Relaxed surfaces of Ag2HgSnTe4 (I-4)

Miller indices refer to the conventional cell with roughly a = 6.4 Å, c = 12.9 Å. A slab's termination, or an adsorbate's site, needn't be the most stable one. Unless it was free, the lattice is the bulk crystal's, which may come from another functional.

A (101) slab with CO added as an adsorbate (Ag4CHg2OSn2Te8), relaxed in r2SCAN+rVV10 with the first 11 atoms held:
18
Lattice="6.4588 0 0 -3.2294 7.1639 0 0 0 25.2344" pbc="T T F"
Te 4.926 0.904 6.007
Te 1.81 3.502 7.305
Hg 0.56 5.954 7.329
Sn 0.062 1.514 8.115
Te -1.679 6.436 8.94
Ag 3.229 4.252 9.578
Te 4.813 2.104 10.27
Ag 0 7.106 11.019
Te 1.643 4.971 11.715
Hg 0 2.796 12.46
Te 1.645 0.623 13.203
Sn 3.186 5.676 13.898
Te 4.625 3.384 14.638
Ag 3.153 0.925 15.5
Ag -0.01 5.027 15.605
Te 2.055 6.504 16.292
C 1.909 1.821 17.028
O 1.189 2.483 17.593

A (101) slab with CO added as an adsorbate (Ag4CHg2OSn2Te8), relaxed in r2SCAN+rVV10 with the first 11 atoms held:
18
Lattice="6.4588 0 0 -3.2294 7.1639 0 0 0 25.2344" pbc="T T F"
Te 2.2 6.389 6.382
Ag 0.122 4.939 7.107
Ag 3.627 0.679 7.74
Te 4.706 3.343 8.059
Sn 3.255 5.61 8.839
Te 1.645 0.623 9.531
Hg 0 2.796 10.274
Te 1.643 4.971 11.019
Ag 0 7.106 11.715
Te 4.813 2.104 12.464
Ag 3.229 4.252 13.157
Te -1.681 6.442 13.781
Sn 0.058 1.511 14.621
Te 1.787 3.515 15.423
Hg 0.5 5.965 15.458
Te 4.968 0.877 16.757
C -1.495 5.254 17.691
O 4.203 4.754 18.352
